Relaxed surfaces of ScAlN2 (Pmc21)

Miller indices refer to the conventional cell with roughly a = 3.3 Å, b = 6.0 Å, c = 5.0 Å. A slab's termination, or an adsorbate's site, needn't be the most stable one. Unless it was free, the lattice is the bulk crystal's, which may come from another functional.

A (010) slab (6 Al, 12 N and 6 Sc atoms), relaxed in r2SCAN:
24
Lattice="3.3229 0 0 0 4.9517 0 0 0 30.5399" pbc="T T F"
Sc 0 2.523 7.522
N 0 4.557 7.564
Al 1.661 0.056 8.396
N 1.661 1.979 8.534
N 1.661 4.46 10.209
Al 1.661 2.585 10.329
N 0 2.169 11.234
Sc 0 0.01 11.281
Sc 0 2.488 13.356
N 0 4.643 13.403
Al 1.661 0.102 14.327
N 1.661 1.984 14.439
N 1.661 4.46 16.101
Al 1.661 2.578 16.213
N 0 2.167 17.137
Sc 0 0.012 17.184
Sc 0 2.486 19.259
N 0 4.645 19.306
Al 1.661 0.109 20.211
N 1.661 1.984 20.331
N 1.661 4.455 22.006
Al 1.661 2.531 22.144
Sc 0 0.047 23.018
N 0 2.081 22.975

A (120) slab (10 Al, 20 N and 10 Sc atoms), relaxed in r2SCAN:
40
Lattice="4.9517 0 0 0 8.8895 0 0 0 25.1377" pbc="T T F"
N 1.963 7.55 7.592
Sc 2.49 5.659 7.777
N 4.568 5.615 7.912
Al 0.193 7.35 7.854
Sc 0.056 1.863 8.458
N 2.058 1.736 8.593
N 4.444 8.79 8.748
Al 2.543 8.814 8.828
Al 0.093 5.022 9.654
N 1.984 5.134 9.692
Sc 2.472 3.15 10.04
N 4.657 3.155 10.062
Sc 0 8.242 10.72
N 2.157 8.166 10.672
Al 2.573 6.316 11.03
N 4.466 6.254 10.959
Al 0.105 2.562 11.875
N 1.979 2.646 11.971
Sc 2.477 0.683 12.252
N 4.642 0.717 12.304
N 2.166 5.688 12.834
Sc 0.001 5.722 12.885
N 4.455 3.759 13.166
Al 2.581 3.843 13.263
Al 0.097 0.089 14.108
N 1.99 0.151 14.178
Sc 2.476 7.053 14.417
N 4.633 7.129 14.466
N 2.181 3.25 15.076
Sc 4.948 3.255 15.098
N 4.46 1.271 15.446
Al 2.569 1.384 15.483
Al 0.067 6.481 16.309
N 1.968 6.504 16.39
N 4.534 4.669 16.544
Sc 2.532 4.543 16.68
N 2.092 0.79 17.225
Al 2.668 7.945 17.283
Sc 0.014 0.746 17.361
N 4.439 7.745 17.546
